Relaxed structures from a DFT study of Ag on W's site in free-standing monolayer 2H-WS2

They can include metastable forms and reference structures, such as a clean host or a free molecule. Learned potentials proposed many of the starting structures, and made any amorphous part.

A slab (AgS72W35, charge -1), relaxed in HSE06:
108
Lattice="18.9535 0 0 -9.4768 16.4142 0 0 0 19" pbc="T T F"
S 7.522 15.285 7.813
S 12.638 1.829 8.042
S 15.841 1.804 8.049
S 0.035 1.979 8.016
S -1.577 4.623 8.041
S 14.223 4.557 8.045
S 4.708 9.999 8.047
S 7.903 10.03 8.043
S 11.059 10.039 8.047
S -6.261 12.737 8.043
S 3.098 12.731 8.034
S 6.219 12.674 8.023
S -7.747 15.454 8.019
S 1.537 15.492 8.047
S 4.61 15.462 8.023
S 3.2 1.846 8.072
S 6.34 1.834 8.068
S 9.481 1.829 8.061
S 1.61 4.6 8.061
S 4.759 4.573 8.068
S 7.91 4.566 8.064
S 11.063 4.564 8.056
S -3.157 7.311 8.051
S 0.005 7.313 8.054
S 3.161 7.301 8.057
S 6.326 7.296 8.061
S 9.484 7.299 8.057
S 12.639 7.297 8.054
S -4.724 10.025 8.052
S -1.58 10.031 8.054
S 1.561 10.021 8.054
S -3.142 12.762 8.055
S -0.018 12.756 8.054
S 9.483 12.816 8.051
S -4.69 15.507 8.062
S -1.574 15.501 8.058
Ag 9.223 16.269 9.334
W 7.774 13.654 9.544
W 6.236 16.319 9.543
W 3.231 0.029 9.629
W 6.348 0.001 9.624
W 9.47 0 9.618
W 7.915 2.745 9.624
W 11.068 2.738 9.611
W 14.237 2.723 9.591
W -1.505 2.807 9.596
W 1.641 2.783 9.627
W 4.767 2.752 9.63
W -3.162 5.491 9.605
W 0.007 5.504 9.615
W 3.176 5.498 9.623
W 6.335 5.482 9.624
W 9.489 5.478 9.618
W 12.646 5.47 9.609
W -4.735 8.209 9.612
W -1.577 8.215 9.616
W 1.579 8.211 9.619
W 4.735 8.2 9.618
W 7.905 8.216 9.612
W 11.061 8.216 9.61
W -6.302 10.931 9.607
W -3.151 10.94 9.616
W -0.009 10.938 9.618
W 3.134 10.926 9.611
W 6.289 10.899 9.598
W 9.477 10.967 9.592
W 4.663 13.635 9.584
W -7.799 13.706 9.598
W -4.707 13.668 9.617
W -1.576 13.676 9.62
W 1.553 13.665 9.611
W 3.107 16.411 9.598
S 15.85 1.767 11.096
S 6.254 12.715 11.131
S 9.455 12.842 11.098
S 4.663 15.473 11.131
S 3.192 1.843 11.187
S 6.344 1.831 11.186
S 9.494 1.829 11.177
S 12.658 1.823 11.158
S 0.017 1.949 11.165
S 14.229 4.541 11.158
S -1.584 4.603 11.167
S 1.601 4.603 11.18
S 4.758 4.579 11.185
S 7.916 4.57 11.182
S 11.071 4.562 11.17
S -3.16 7.302 11.171
S 0 7.31 11.18
S 3.162 7.306 11.185
S 6.331 7.307 11.177
S 9.486 7.306 11.171
S 12.639 7.296 11.168
S -4.733 10.026 11.172
S -1.582 10.029 11.18
S 1.568 10.027 11.179
S 4.72 10.016 11.172
S 7.908 10.049 11.159
S 11.048 10.052 11.159
S -6.282 12.74 11.17
S 3.122 12.745 11.171
S -3.146 12.759 11.181
S -0.009 12.759 11.18
S 7.643 15.355 11.184
S -7.782 15.455 11.165
S -4.691 15.499 11.183
S -1.568 15.499 11.185
S 1.558 15.494 11.172

A slab (AgS72W35, charge -1, net moment 2 μB), relaxed in HSE06:
108
Lattice="18.9535 0 0 -9.4768 16.4142 0 0 0 19" pbc="T T F"
S 0.03 2.102 7.875
S 7.671 15.336 7.873
S -7.734 15.408 7.909
S 3.151 1.818 7.992
S 6.324 1.828 7.973
S 9.483 1.825 7.973
S 12.647 1.821 7.967
S 15.847 1.794 7.988
S -1.588 4.644 7.964
S 4.748 4.565 7.974
S 7.905 4.558 7.975
S 11.063 4.556 7.972
S 14.223 4.551 7.967
S 1.609 4.657 7.959
S -3.162 7.318 7.967
S 0.001 7.337 7.964
S 3.166 7.321 7.97
S 6.324 7.292 7.976
S 9.482 7.289 7.975
S 12.638 7.29 7.973
S -4.73 10.024 7.97
S -1.58 10.04 7.969
S 1.57 10.036 7.969
S 4.719 10.012 7.969
S 7.898 10.019 7.973
S 11.056 10.024 7.973
S -6.28 12.73 7.973
S 3.124 12.745 7.964
S 6.248 12.692 7.959
S -3.143 12.758 7.968
S -0.008 12.763 7.969
S 9.479 12.776 7.991
S -4.688 15.488 7.973
S -1.569 15.499 7.97
S 1.558 15.494 7.967
S 4.661 15.468 7.963
Ag 18.844 0.063 9.361
W 6.344 -0.001 9.531
W 9.476 -0.001 9.531
W 4.742 2.739 9.531
W 7.905 2.736 9.532
W 11.068 2.732 9.528
W 14.24 2.721 9.52
W -1.518 2.825 9.512
W 1.593 2.851 9.52
W -3.169 5.503 9.525
W 0.008 5.533 9.526
W 3.18 5.514 9.532
W 6.326 5.471 9.533
W 9.485 5.467 9.532
W 12.645 5.464 9.528
W -4.738 8.209 9.531
W -1.58 8.227 9.531
W 1.58 8.226 9.533
W 4.739 8.207 9.534
W 7.902 8.201 9.533
W 11.06 8.201 9.531
W -6.304 10.92 9.531
W -3.153 10.94 9.532
W -0.005 10.946 9.532
W 3.142 10.933 9.532
W 6.292 10.904 9.531
W 9.476 10.938 9.53
W 4.689 13.641 9.525
W 7.805 13.609 9.518
W -7.838 13.655 9.531
W -4.708 13.661 9.532
W -1.574 13.674 9.532
W 1.562 13.67 9.53
W 6.272 16.316 9.512
W -6.268 16.375 9.532
W 3.127 16.407 9.525
S 15.858 1.787 11.037
S 3.141 1.819 11.062
S 6.322 1.827 11.089
S 9.486 1.825 11.088
S 12.656 1.821 11.082
S 0.023 2.047 11.118
S 14.227 4.543 11.082
S -1.586 4.627 11.078
S 1.601 4.644 11.093
S 4.746 4.562 11.09
S 7.906 4.557 11.09
S 11.067 4.554 11.087
S -3.161 7.312 11.091
S -0.001 7.331 11.096
S 3.164 7.319 11.097
S 6.324 7.292 11.092
S 9.483 7.289 11.09
S 12.64 7.287 11.088
S -4.731 10.023 11.093
S -1.58 10.038 11.095
S 1.57 10.037 11.096
S 4.721 10.016 11.097
S 7.899 10.023 11.09
S 11.055 10.026 11.089
S -6.283 12.732 11.089
S 3.128 12.75 11.095
S 6.256 12.706 11.092
S -3.143 12.758 11.096
S -0.006 12.764 11.095
S 9.472 12.785 11.061
S -7.756 15.42 11.127
S 7.716 15.371 11.117
S -4.691 15.489 11.089
S -1.569 15.499 11.093
S 1.564 15.496 11.091
S 4.677 15.475 11.077

A slab (AgS72W35, charge -1, net moment 4 μB), relaxed in HSE06:
108
Lattice="18.9535 0 0 -9.4768 16.4142 0 0 0 19" pbc="T T F"
S 6.322 1.825 7.943
S 9.478 1.825 7.942
S 12.634 1.824 7.942
S -0.012 2 7.894
S -1.588 4.624 7.929
S 1.588 4.618 7.932
S 4.742 4.563 7.943
S 7.899 4.56 7.943
S 11.056 4.56 7.942
S 14.213 4.561 7.942
S -3.162 7.31 7.939
S 0 7.322 7.937
S 3.161 7.309 7.939
S 6.32 7.295 7.942
S 9.477 7.295 7.943
S 12.634 7.294 7.941
S -4.727 10.021 7.939
S -1.575 10.033 7.937
S 1.575 10.034 7.937
S 4.726 10.021 7.938
S 7.896 10.029 7.942
S 11.056 10.029 7.942
S -6.267 12.727 7.929
S 6.273 12.73 7.938
S -3.136 12.753 7.937
S 0 12.761 7.937
S 3.137 12.754 7.936
S -7.75 15.404 7.893
S 7.76 15.423 7.909
S -4.683 15.48 7.932
S -1.566 15.497 7.939
S 1.565 15.496 7.938
S 4.684 15.482 7.937
S 3.152 1.82 7.963
S 15.807 1.81 7.964
S 9.471 12.785 7.964
W 9.477 -0.001 9.5
Ag 0.227 0.129 9.5
W 4.742 2.738 9.5
W 7.9 2.737 9.5
W 11.056 2.736 9.5
W 14.214 2.735 9.5
W -1.596 2.833 9.5
W 1.589 2.825 9.5
W -3.167 5.497 9.5
W 0 5.513 9.5
W 3.166 5.496 9.5
W 6.32 5.473 9.5
W 9.478 5.472 9.5
W 12.635 5.472 9.5
W -4.738 8.207 9.5
W -1.58 8.22 9.5
W 1.58 8.22 9.5
W 4.737 8.207 9.5
W 7.897 8.206 9.5
W 11.057 8.206 9.5
W -6.299 10.923 9.5
W -3.148 10.935 9.5
W 0 10.942 9.5
W 3.148 10.936 9.5
W 6.298 10.921 9.5
W 9.476 10.943 9.5
W -7.821 13.616 9.5
W 7.827 13.646 9.5
W -4.702 13.657 9.5
W -1.568 13.672 9.5
W 1.568 13.672 9.5
W 4.703 13.658 9.5
W -6.235 16.378 9.5
W -3.134 16.408 9.5
W 3.13 16.408 9.5
W 6.255 16.369 9.5
S 3.152 1.82 11.038
S 15.807 1.81 11.035
S 9.471 12.785 11.036
S 6.322 1.825 11.057
S 9.478 1.825 11.058
S 12.634 1.824 11.057
S -0.012 2 11.106
S -1.589 4.624 11.071
S 1.588 4.618 11.068
S 4.742 4.563 11.057
S 7.899 4.56 11.057
S 11.056 4.56 11.057
S 14.213 4.56 11.057
S -3.162 7.31 11.061
S 0 7.322 11.062
S 3.161 7.309 11.061
S 6.32 7.295 11.058
S 9.477 7.295 11.057
S 12.634 7.294 11.058
S -4.727 10.021 11.061
S -1.575 10.033 11.062
S 1.575 10.034 11.062
S 4.726 10.021 11.061
S 7.896 10.029 11.057
S 11.056 10.029 11.057
S -6.267 12.727 11.071
S 6.273 12.73 11.062
S -3.135 12.753 11.062
S 0 12.761 11.062
S 3.137 12.754 11.063
S -7.75 15.404 11.107
S 7.76 15.423 11.091
S -4.683 15.48 11.068
S -1.566 15.497 11.061
S 1.565 15.496 11.061
S 4.684 15.482 11.062

A slab (AgS72W35, charge -1), relaxed in HSE06:
108
Lattice="18.9535 0 0 -9.4768 16.4142 0 0 0 19" pbc="T T F"
S 0.02 2.125 7.864
S 7.646 15.334 7.863
S 3.161 1.818 8.013
S 6.327 1.824 8
S 9.482 1.823 7.997
S 12.645 1.82 7.984
S 15.847 1.794 7.996
S 1.611 4.648 7.982
S 4.752 4.562 7.998
S 7.906 4.557 8
S 11.063 4.556 7.995
S 14.223 4.553 7.984
S -1.59 4.659 7.975
S -3.163 7.324 7.989
S 0.004 7.339 7.985
S 3.168 7.318 7.993
S 6.325 7.291 8
S 9.483 7.289 8
S 12.639 7.291 7.996
S -4.729 10.027 7.996
S -1.58 10.041 7.994
S 1.571 10.036 7.993
S 4.723 10.011 7.993
S 7.901 10.017 7.997
S 11.06 10.023 7.999
S -6.282 12.733 8.001
S 3.123 12.741 7.985
S 6.256 12.695 7.982
S -3.145 12.759 7.997
S -0.009 12.761 7.994
S 9.483 12.768 8.012
S -7.769 15.428 7.969
S -4.692 15.488 8.001
S -1.572 15.497 7.996
S 1.553 15.491 7.989
S 4.647 15.461 7.974
Ag 18.803 0.087 9.335
W 11.069 2.731 9.549
W 14.242 2.72 9.532
W -1.512 2.836 9.513
W 1.603 2.836 9.537
W -3.169 5.505 9.542
W 0.007 5.533 9.543
W 12.646 5.463 9.549
W 4.689 13.642 9.543
W 7.822 13.608 9.536
W 6.265 16.305 9.513
W 3.125 16.406 9.542
W 4.747 2.737 9.556
W 7.906 2.735 9.557
W 3.181 5.509 9.553
W 6.327 5.47 9.558
W 9.486 5.466 9.556
W -4.737 8.21 9.555
W -1.579 8.227 9.553
W 1.582 8.225 9.555
W 4.741 8.206 9.558
W 7.903 8.199 9.558
W 11.061 8.2 9.557
W -6.302 10.921 9.558
W -3.152 10.941 9.559
W -0.004 10.945 9.557
W 3.145 10.932 9.555
W 6.296 10.905 9.553
W 9.479 10.935 9.556
W -7.843 13.652 9.564
W -4.709 13.662 9.562
W -1.574 13.674 9.559
W 1.563 13.668 9.553
W -6.268 16.38 9.564
W -3.133 16.411 9.559
W -0.002 16.411 9.555
S 15.867 1.782 11.036
S 3.144 1.826 11.09
S 6.325 1.826 11.116
S 9.489 1.824 11.112
S 12.661 1.82 11.098
S 0.012 2.044 11.127
S 14.231 4.539 11.098
S -1.586 4.626 11.093
S 1.599 4.632 11.106
S 4.747 4.562 11.115
S 7.908 4.557 11.115
S 11.07 4.552 11.109
S -3.16 7.311 11.112
S 0.001 7.327 11.116
S 3.164 7.314 11.119
S 6.325 7.291 11.117
S 9.484 7.287 11.115
S 12.641 7.284 11.112
S -4.729 10.022 11.12
S -1.578 10.036 11.12
S 1.573 10.035 11.119
S 4.725 10.017 11.119
S 7.899 10.022 11.114
S 11.058 10.023 11.116
S -6.284 12.731 11.12
S 3.132 12.75 11.116
S 6.265 12.714 11.106
S -3.143 12.757 11.124
S -0.004 12.763 11.12
S 9.467 12.779 11.09
S -7.777 15.433 11.137
S 7.713 15.382 11.126
S -4.691 15.49 11.12
S -1.568 15.499 11.12
S 1.565 15.495 11.112
S 4.678 15.475 11.093

A slab (AgS72W35, charge -2, net moment 1 μB), relaxed in r2SCAN+rVV10:
108
Lattice="19.0199 0 0 -9.5099 16.4717 0 0 0 19" pbc="T T F"
S 7.678 15.387 7.837
S 3.18 1.84 7.941
S 6.352 1.836 7.929
S 9.519 1.831 7.931
S 12.697 1.827 7.932
S 0.038 2.034 7.886
S -1.588 4.639 7.929
S 1.609 4.648 7.921
S 4.767 4.586 7.929
S 7.935 4.578 7.931
S 11.106 4.573 7.932
S 14.278 4.561 7.933
S -3.171 7.337 7.927
S 3.171 7.34 7.924
S 6.346 7.323 7.931
S 9.516 7.321 7.932
S 12.684 7.317 7.932
S -0.001 7.35 7.924
S 4.731 10.048 7.925
S -4.749 10.062 7.928
S -1.589 10.071 7.925
S 1.57 10.068 7.925
S 7.926 10.065 7.931
S 11.092 10.069 7.931
S 6.263 12.742 7.923
S -6.307 12.784 7.928
S -3.159 12.805 7.925
S -0.013 12.806 7.925
S 3.127 12.789 7.922
S -7.813 15.498 7.905
S 1.56 15.547 7.927
S 4.676 15.523 7.934
S -4.72 15.552 7.93
S -1.581 15.554 7.926
S 15.91 1.791 7.968
S 9.503 12.846 7.961
W 3.216 0.002 9.491
W 6.362 -0.002 9.492
Ag 18.774 0.014 9.507
W 7.936 2.748 9.492
W 11.108 2.742 9.493
W 14.292 2.728 9.494
W -1.515 2.824 9.494
W 1.63 2.839 9.492
W 4.769 2.754 9.492
W -3.174 5.518 9.494
W 0.008 5.54 9.493
W 3.184 5.529 9.492
W 6.35 5.496 9.492
W 9.519 5.49 9.493
W 12.692 5.485 9.493
W -4.753 8.239 9.493
W 4.75 8.234 9.492
W 7.929 8.237 9.493
W 11.1 8.236 9.493
W -1.586 8.252 9.493
W 1.583 8.25 9.492
W 6.307 10.942 9.493
W -6.326 10.967 9.493
W -3.165 10.98 9.492
W -0.01 10.981 9.492
W 3.146 10.969 9.493
W 9.508 10.989 9.494
W -7.858 13.729 9.493
W -4.73 13.714 9.492
W -1.584 13.723 9.492
W 1.56 13.715 9.493
W 4.693 13.684 9.494
W 7.814 13.659 9.496
W 6.284 16.372 9.497
W -0.006 16.469 9.493
W 3.129 16.463 9.494
S 3.18 1.84 11.042
S 15.91 1.793 11.023
S 9.505 12.845 11.028
S 6.352 1.836 11.055
S 9.518 1.831 11.054
S 12.696 1.827 11.056
S 0.039 2.035 11.101
S -1.588 4.64 11.058
S 1.61 4.648 11.064
S 4.767 4.586 11.055
S 7.935 4.578 11.054
S 11.105 4.573 11.054
S 14.278 4.562 11.054
S -3.171 7.337 11.059
S 3.171 7.34 11.061
S 6.345 7.322 11.054
S 9.516 7.321 11.054
S 12.684 7.317 11.054
S -0.001 7.351 11.061
S 4.73 10.047 11.06
S -4.748 10.062 11.058
S -1.589 10.071 11.06
S 1.569 10.067 11.06
S 7.926 10.065 11.056
S 11.093 10.069 11.055
S 6.261 12.74 11.066
S -6.306 12.784 11.058
S -3.159 12.806 11.06
S -0.014 12.806 11.06
S 3.126 12.788 11.065
S -7.812 15.499 11.08
S 1.559 15.547 11.06
S 4.674 15.522 11.056
S -4.72 15.553 11.054
S -1.581 15.554 11.059
S 7.671 15.382 11.163

A slab (AgS72W35, charge -2, net moment 1 μB), relaxed in r2SCAN+rVV10:
108
Lattice="19.0199 0 0 -9.5099 16.4717 0 0 0 19" pbc="T T F"
S 6.34 1.831 7.935
S 9.511 1.83 7.935
S 12.68 1.83 7.934
S -0.022 2.034 7.89
S 1.592 4.646 7.925
S 4.754 4.576 7.935
S 7.924 4.575 7.935
S 11.095 4.575 7.935
S 14.264 4.576 7.935
S -1.596 4.652 7.919
S -3.172 7.34 7.93
S 3.172 7.34 7.93
S 6.34 7.32 7.934
S 9.51 7.319 7.934
S 12.68 7.319 7.934
S 0.001 7.356 7.928
S -4.741 10.056 7.929
S -1.578 10.071 7.928
S 1.582 10.073 7.929
S 4.744 10.06 7.929
S 7.923 10.062 7.932
S 11.097 10.061 7.933
S -6.284 12.764 7.916
S -3.142 12.796 7.928
S 0.003 12.807 7.928
S 3.151 12.801 7.927
S 6.303 12.78 7.929
S 9.506 12.818 7.948
S -7.771 15.437 7.89
S -4.696 15.53 7.923
S 4.707 15.539 7.93
S 7.817 15.496 7.927
S -1.569 15.55 7.93
S 1.574 15.551 7.93
S 3.152 1.821 7.959
S 15.865 1.818 7.959
Ag 0.342 0.204 9.497
W 4.751 2.744 9.497
W 7.925 2.744 9.496
W 11.095 2.744 9.497
W 14.265 2.743 9.498
W -1.613 2.861 9.501
W 1.585 2.85 9.498
W -3.177 5.523 9.497
W -0.003 5.544 9.498
W 3.176 5.522 9.497
W 6.339 5.491 9.496
W 9.51 5.49 9.496
W 12.681 5.492 9.496
W -4.753 8.238 9.496
W 4.753 8.24 9.496
W 7.924 8.234 9.495
W 11.097 8.233 9.495
W -1.585 8.254 9.496
W 1.586 8.255 9.496
W -6.317 10.961 9.495
W -3.156 10.974 9.496
W 0.002 10.984 9.496
W 3.16 10.978 9.496
W 6.321 10.963 9.495
W 9.508 10.978 9.494
W -7.853 13.641 9.491
W -4.714 13.7 9.495
W -1.571 13.719 9.496
W 1.577 13.72 9.496
W 4.722 13.707 9.495
W 7.872 13.698 9.493
W -6.255 16.419 9.498
W 6.291 16.424 9.497
W -3.143 16.463 9.496
W 0.002 16.469 9.496
W 3.145 16.464 9.497
S 3.153 1.821 11.036
S 15.864 1.816 11.038
S 9.507 12.82 11.036
S 6.34 1.83 11.058
S 9.51 1.83 11.058
S 12.679 1.83 11.06
S -0.024 2.039 11.11
S 1.593 4.646 11.07
S 4.755 4.576 11.058
S 7.925 4.575 11.057
S 11.095 4.575 11.057
S 14.263 4.577 11.059
S -1.598 4.655 11.077
S -3.172 7.341 11.063
S 3.173 7.341 11.062
S 6.34 7.321 11.057
S 9.51 7.32 11.057
S 12.68 7.32 11.058
S 0.001 7.357 11.065
S -4.742 10.057 11.062
S -1.578 10.072 11.064
S 1.583 10.074 11.063
S 4.745 10.061 11.062
S 7.924 10.063 11.057
S 11.095 10.062 11.057
S -6.287 12.767 11.072
S -3.143 12.796 11.063
S 0.003 12.807 11.063
S 3.152 12.801 11.064
S 6.304 12.78 11.06
S -7.768 15.439 11.103
S -4.694 15.529 11.068
S 4.707 15.538 11.063
S 7.82 15.494 11.061
S -1.57 15.55 11.062
S 1.574 15.55 11.062

A slab (AgS72W35, charge -2, net moment 3 μB), relaxed in r2SCAN+rVV10:
108
Lattice="19.0199 0 0 -9.5099 16.4717 0 0 0 19" pbc="T T F"
S 3.132 1.809 7.93
S 6.33 1.83 7.885
S 9.508 1.832 7.877
S 12.686 1.83 7.885
S 15.884 1.809 7.93
S -0.002 1.984 7.886
S -1.594 4.624 7.889
S 1.59 4.624 7.889
S 4.749 4.568 7.885
S 7.922 4.574 7.878
S 11.095 4.574 7.878
S 14.267 4.568 7.885
S -3.173 7.333 7.873
S -0.002 7.343 7.872
S 3.169 7.333 7.873
S 6.34 7.319 7.877
S 9.508 7.322 7.878
S 12.676 7.319 7.877
S -4.747 10.059 7.873
S -1.583 10.068 7.868
S 1.579 10.068 7.868
S 4.743 10.059 7.874
S 7.927 10.073 7.885
S 11.089 10.073 7.885
S -6.303 12.78 7.889
S -3.152 12.8 7.872
S -0.002 12.806 7.868
S 3.148 12.8 7.873
S 6.299 12.78 7.889
S 9.508 12.852 7.93
S -7.794 15.479 7.886
S -4.711 15.538 7.889
S 4.707 15.538 7.889
S 7.79 15.479 7.886
S -1.576 15.551 7.873
S 1.572 15.551 7.873
W 7.923 2.744 9.44
W 11.093 2.744 9.441
W -3.18 5.521 9.446
W -0.002 5.539 9.45
W 3.177 5.521 9.446
W 6.337 5.49 9.44
W 9.508 5.49 9.438
W 12.679 5.49 9.44
W -4.755 8.237 9.438
W 4.751 8.237 9.438
W 7.923 8.236 9.441
W 11.093 8.236 9.44
W -1.586 8.251 9.437
W 1.582 8.251 9.437
W -6.319 10.958 9.446
W -3.158 10.974 9.437
W -0.002 10.981 9.434
W 3.155 10.974 9.438
W 6.315 10.958 9.446
W -4.715 13.702 9.45
W -1.574 13.718 9.437
W 1.57 13.718 9.438
W 4.711 13.702 9.45
W -3.141 16.463 9.446
W -0.002 16.469 9.438
W 3.137 16.463 9.446
W 4.746 2.741 9.454
W 14.27 2.741 9.454
W -1.578 2.83 9.471
W 1.575 2.83 9.471
W 9.508 10.989 9.454
W -7.849 13.691 9.471
W 7.845 13.691 9.471
W -6.273 16.422 9.471
W 6.269 16.422 9.471
Ag 19.018 0 9.801
S 3.153 1.821 11.005
S 6.343 1.83 11.007
S 9.508 1.83 11
S 12.674 1.83 11.007
S 15.863 1.821 11.006
S 4.755 4.579 11.007
S 7.924 4.576 11
S 11.092 4.576 11
S 14.261 4.579 11.007
S -1.602 4.655 11.022
S 1.599 4.655 11.022
S -3.174 7.342 11.006
S 3.17 7.342 11.006
S 6.338 7.32 11
S 9.508 7.319 11
S 12.678 7.32 11
S -0.002 7.357 11.009
S -4.739 10.053 11.005
S -1.58 10.07 11.003
S 1.576 10.07 11.003
S 4.735 10.053 11.006
S 7.921 10.062 11.007
S 11.095 10.062 11.007
S -6.281 12.758 11.022
S -3.141 12.793 11.009
S -0.002 12.803 11.003
S 3.137 12.793 11.01
S 6.277 12.758 11.022
S 9.508 12.829 11.005
S -4.68 15.53 11.022
S -1.567 15.547 11.006
S 1.563 15.547 11.006
S 4.676 15.53 11.022
S -0.002 2.086 11.132
S -7.705 15.428 11.132
S 7.702 15.428 11.132

A slab (AgS72W35, charge -2, net moment 1 μB), relaxed in HSE06:
108
Lattice="18.9535 0 0 -9.4768 16.4142 0 0 0 19" pbc="T T F"
S 7.639 15.324 7.843
S 6.334 1.829 7.944
S 9.488 1.825 7.944
S 12.655 1.82 7.944
S 0.041 2.038 7.901
S 14.231 4.545 7.945
S -1.58 4.629 7.939
S 1.609 4.635 7.935
S 4.754 4.572 7.944
S 7.91 4.562 7.944
S 11.069 4.556 7.944
S -3.159 7.312 7.94
S 0.001 7.326 7.937
S 3.162 7.315 7.937
S 6.325 7.297 7.944
S 9.485 7.294 7.945
S 12.642 7.291 7.944
S -4.73 10.026 7.94
S -1.582 10.037 7.938
S 1.565 10.032 7.938
S 4.714 10.01 7.938
S 7.9 10.028 7.943
S 11.056 10.032 7.944
S -6.282 12.739 7.941
S 3.115 12.742 7.934
S 6.238 12.691 7.932
S -3.148 12.761 7.938
S -0.014 12.761 7.938
S -7.777 15.438 7.914
S -4.703 15.5 7.945
S -1.575 15.5 7.939
S 1.554 15.492 7.939
S 4.656 15.465 7.944
S 3.176 1.837 7.955
S 15.86 1.784 7.98
S 9.474 12.796 7.972
W 3.209 0.008 9.502
W 6.341 -0.002 9.502
Ag 18.719 0.011 9.499
W 4.757 2.747 9.502
W 7.912 2.739 9.501
W 11.072 2.732 9.501
W 14.245 2.718 9.5
W -1.503 2.823 9.501
W 1.633 2.832 9.502
W -3.162 5.499 9.501
W 0.01 5.524 9.501
W 3.176 5.513 9.502
W 6.331 5.477 9.502
W 9.489 5.471 9.501
W 12.65 5.464 9.501
W -4.735 8.21 9.501
W -1.579 8.224 9.501
W 1.579 8.222 9.502
W 4.735 8.205 9.502
W 7.904 8.207 9.501
W 11.063 8.206 9.501
W -6.303 10.927 9.501
W -3.153 10.942 9.501
W -0.01 10.943 9.501
W 3.135 10.929 9.501
W 6.285 10.901 9.501
W 9.477 10.947 9.501
W 4.675 13.633 9.5
W 7.785 13.601 9.5
W -7.828 13.677 9.501
W -4.713 13.666 9.501
W -1.578 13.675 9.501
W 1.555 13.666 9.501
W 6.26 16.307 9.5
W -0.005 16.411 9.501
W 3.118 16.404 9.5
S 3.176 1.837 11.048
S 15.86 1.783 11.02
S 9.474 12.797 11.029
S 6.334 1.829 11.06
S 9.489 1.825 11.058
S 12.655 1.82 11.057
S 0.04 2.037 11.101
S 14.231 4.545 11.056
S -1.581 4.628 11.063
S 1.608 4.635 11.069
S 4.754 4.572 11.06
S 7.911 4.562 11.059
S 11.069 4.556 11.057
S -3.159 7.312 11.062
S 0.001 7.326 11.066
S 3.162 7.316 11.066
S 6.326 7.297 11.059
S 9.485 7.294 11.058
S 12.642 7.29 11.057
S -4.73 10.026 11.062
S -1.582 10.037 11.064
S 1.565 10.033 11.065
S 4.714 10.011 11.064
S 7.9 10.028 11.059
S 11.056 10.032 11.058
S -6.283 12.739 11.062
S 3.116 12.742 11.068
S 6.238 12.692 11.069
S -3.148 12.761 11.064
S -0.013 12.761 11.064
S -7.778 15.438 11.087
S -4.703 15.5 11.058
S -1.574 15.5 11.063
S 1.555 15.492 11.062
S 4.657 15.466 11.056
S 7.639 15.325 11.157

A slab (AgS72W35, charge -2, net moment 3 μB), relaxed in HSE06:
108
Lattice="18.9535 0 0 -9.4768 16.4142 0 0 0 19" pbc="T T F"
S 3.123 1.803 7.937
S 6.31 1.824 7.888
S 9.477 1.826 7.88
S 12.643 1.824 7.888
S 15.831 1.802 7.937
S -0.001 1.986 7.889
S -1.587 4.61 7.892
S 1.587 4.61 7.893
S 4.735 4.553 7.888
S 7.896 4.559 7.881
S 11.058 4.559 7.881
S 14.219 4.553 7.888
S -3.16 7.308 7.876
S 0 7.319 7.874
S 3.16 7.308 7.876
S 6.32 7.294 7.88
S 9.477 7.297 7.881
S 12.633 7.294 7.88
S -4.728 10.023 7.876
S -1.575 10.033 7.87
S 1.575 10.033 7.87
S 4.728 10.023 7.876
S 7.901 10.037 7.889
S 11.052 10.038 7.889
S -6.278 12.735 7.893
S 6.277 12.735 7.893
S -3.138 12.755 7.874
S 0 12.762 7.87
S 3.138 12.755 7.875
S 9.476 12.808 7.937
S -7.754 15.419 7.886
S 7.756 15.421 7.889
S -4.69 15.483 7.892
S -1.567 15.497 7.876
S 1.568 15.497 7.876
S 4.691 15.483 7.893
W 7.897 2.736 9.439
W 11.056 2.735 9.439
W -3.168 5.504 9.444
W 0 5.522 9.448
W 3.169 5.504 9.444
W 6.318 5.471 9.439
W 9.477 5.471 9.437
W 12.636 5.471 9.439
W -4.736 8.209 9.435
W -1.579 8.223 9.435
W 1.579 8.223 9.435
W 4.736 8.208 9.436
W 7.897 8.207 9.439
W 11.056 8.207 9.439
W -6.294 10.918 9.444
W -3.145 10.935 9.435
W 0 10.943 9.431
W 3.145 10.935 9.435
W 6.294 10.918 9.445
W -4.694 13.653 9.448
W -1.566 13.67 9.435
W 1.566 13.67 9.435
W 4.694 13.653 9.449
W -3.126 16.406 9.444
W 0 16.411 9.435
W 3.126 16.406 9.444
W 4.733 2.733 9.453
W 14.22 2.732 9.453
W -1.572 2.825 9.472
W 1.572 2.825 9.472
W 9.477 10.949 9.453
W -7.816 13.64 9.472
W 7.816 13.641 9.473
W -6.244 16.363 9.472
W 6.244 16.362 9.473
Ag 0.002 -0.001 9.795
S 3.145 1.816 10.999
S 6.324 1.824 11.001
S 9.477 1.824 10.994
S 12.63 1.824 11.001
S 15.809 1.816 10.999
S -1.595 4.644 11.017
S 1.595 4.643 11.016
S 4.741 4.564 11.001
S 7.899 4.56 10.994
S 11.055 4.56 10.994
S 14.213 4.564 11.001
S -3.161 7.318 10.999
S 0 7.333 11.003
S 3.161 7.318 10.999
S 6.318 7.295 10.994
S 9.477 7.294 10.994
S 12.636 7.295 10.994
S -4.719 10.017 10.999
S -1.572 10.035 10.996
S 1.572 10.035 10.996
S 4.72 10.017 10.999
S 7.894 10.026 11.001
S 11.059 10.026 11.001
S -6.253 12.711 11.016
S -3.126 12.747 11.003
S 3.126 12.747 11.003
S 6.253 12.711 11.017
S 0 12.758 10.996
S 9.477 12.783 11
S -4.658 15.474 11.017
S -1.559 15.493 10.999
S 1.558 15.493 10.999
S 4.657 15.474 11.017
S -0.001 2.095 11.13
S -7.663 15.367 11.128
S 7.663 15.368 11.13
